Relaxed point defects in As4Cu6Mg3S12 (R3)

Each is one defect in a periodic cell, named by the atoms that it adds and removes. Nearby atoms may have rearranged, and its site needn't be the most stable one. Unless it was free, the lattice is the bulk crystal's, which may come from another functional.

Ni in place of one Cu atom (As8Cu11Mg6NiS24, charge +1, atomic moments summing to 1.8 μB), relaxed in r2SCAN:
50
Lattice="6.7949 3.923 -6.2036 -6.7949 3.923 -6.2036 0 7.8461 6.2036" pbc="T T T"
As -0.047 7.912 -10.295
S 1.458 6.397 -9.387
S -2.056 7.357 -9.333
S 0.583 9.885 -9.335
Mg 1.657 6.379 -6.925
Mg -2.092 7.162 -6.906
Mg 0.445 10.022 -6.905
As -4.856 4.458 -6.846
As 5.377 5.386 -6.845
As -0.559 13.746 -6.846
S 3.258 4.733 -6.232
S -4.323 6.59 -6.214
S 1.07 12.233 -6.216
S -0.487 5.511 -6.086
S 2.239 8.579 -6.081
S -1.762 9.439 -6.06
Ni -3.257 2.986 -3.955
Cu -2.509 13.1 -3.952
Cu 3.161 4.95 -3.943
Cu -4.082 6.569 -3.911
Cu 5.796 7.415 -3.942
Cu 0.937 12.087 -3.919
As -0.556 5.853 -3.765
As 1.967 8.342 -3.752
As -1.385 9.315 -3.748
S -2.605 4.986 -3.17
S 1.072 4.383 -3.126
S 3.692 7.023 -3.131
S -3.507 8.659 -3.092
S 2.458 10.507 -3.122
S -1.121 11.472 -3.099
As 0.009 7.825 -0.967
Cu -2.527 5.212 -0.896
Cu 3.503 6.96 -0.851
Cu 0.924 4.183 -0.835
Cu -3.62 8.896 -0.8
Cu 2.709 10.476 -0.835
Cu -1.003 11.302 -0.83
S -2.055 7.306 -0.064
S -1.133 3.597 -0.028
S 1.454 6.312 -0.033
S 4.24 8.976 -0.022
S 0.594 9.835 -0.035
S -3.105 10.967 0.019
Mg 1.66 6.359 2.397
Mg -2.108 7.128 2.366
Mg 0.499 10 2.389
S -0.486 5.533 3.233
S -1.724 9.425 3.193
S 2.276 8.56 3.254

Ni in place of one Cu atom (As8Cu11Mg6NiS24, charge -1), loosely relaxed in r2SCAN:
50
Lattice="6.7949 3.923 -6.2036 -6.7949 3.923 -6.2036 0 7.8461 6.2036" pbc="T T T"
As 0.018 7.802 -10.266
S 1.516 6.301 -9.4
S -2.099 7.347 -9.354
S 0.579 9.853 -9.348
Mg 1.656 6.371 -6.977
As 5.403 5.359 -6.895
Mg -2.112 7.118 -6.945
Mg 0.434 9.979 -6.933
As -0.56 13.721 -6.839
As -4.767 4.333 -6.729
S 3.259 4.743 -6.247
S -4.314 6.547 -6.196
S 1.058 12.189 -6.237
S -0.473 5.531 -6.115
S 2.252 8.567 -6.099
S -1.767 9.4 -6.088
Cu 3.13 4.929 -3.952
Ni -3.295 2.992 -3.91
Cu -4.082 6.557 -3.899
Cu 5.807 7.405 -3.941
Cu 0.921 12.03 -3.948
Cu -2.571 13.09 -3.942
As 1.972 8.329 -3.763
As -0.617 5.87 -3.725
As -1.419 9.304 -3.734
S -2.593 4.971 -3.162
S 1.056 4.364 -3.134
S 3.686 7.001 -3.143
S -3.546 8.666 -3.095
S 2.465 10.498 -3.135
S -1.144 11.449 -3.127
As 0.004 7.833 -0.958
Cu -2.5 5.221 -0.896
Cu 3.516 6.941 -0.854
Cu 0.944 4.148 -0.847
Cu -3.641 8.868 -0.786
Cu 2.7 10.486 -0.841
Cu -0.986 11.326 -0.836
S -1.119 3.583 -0.025
S 1.459 6.295 -0.049
S -2.049 7.319 -0.047
S 4.231 8.975 -0.025
S 0.59 9.85 -0.037
S -3.045 10.894 0.087
Mg 1.643 6.383 2.383
Mg -2.106 7.185 2.387
Mg 0.437 9.996 2.399
S -0.505 5.535 3.207
S 2.211 8.566 3.222
S -1.806 9.469 3.19

Ni in place of one Cu atom (As8Cu11Mg6NiS24, atomic moments summing to 1 μB), loosely relaxed in r2SCAN:
50
Lattice="6.7949 3.923 -6.2036 -6.7949 3.923 -6.2036 0 7.8461 6.2036" pbc="T T T"
As -0.016 7.878 -10.278
S 1.454 6.375 -9.326
S -2.073 7.372 -9.334
S 0.589 9.884 -9.34
As 5.379 5.38 -6.875
Mg 1.66 6.39 -6.898
Mg -2.099 7.155 -6.916
Mg 0.455 10.031 -6.914
As -4.818 4.408 -6.808
As -0.549 13.745 -6.844
S 3.258 4.737 -6.228
S -4.319 6.574 -6.206
S 1.085 12.241 -6.218
S -0.482 5.526 -6.083
S 2.253 8.597 -6.077
S -1.747 9.434 -6.072
Ni -3.318 2.997 -3.972
Cu 3.15 4.969 -3.938
Cu -4.067 6.578 -3.897
Cu 5.804 7.429 -3.934
Cu 0.953 12.084 -3.917
Cu -2.529 13.119 -3.945
As -0.585 5.867 -3.75
As 1.97 8.357 -3.746
As -1.379 9.328 -3.743
S -2.6 4.972 -3.177
S 1.059 4.385 -3.138
S 3.692 7.037 -3.128
S -3.506 8.676 -3.097
S 2.476 10.519 -3.123
S -1.12 11.478 -3.131
As 0.015 7.837 -0.969
Cu -2.513 5.212 -0.906
Cu -0.966 11.325 -0.859
Cu 0.932 4.178 -0.844
Cu 3.516 6.957 -0.843
Cu -3.6 8.893 -0.791
Cu 2.711 10.482 -0.832
S -2.041 7.307 -0.064
S -1.124 3.593 -0.023
S 1.461 6.311 -0.042
S 4.25 8.985 -0.022
S 0.597 9.848 -0.039
S -3.053 10.969 0.014
Mg 1.669 6.381 2.388
Mg -2.095 7.168 2.369
Mg 0.459 10.005 2.389
S -0.481 5.553 3.219
S 2.248 8.58 3.23
S -1.779 9.468 3.19
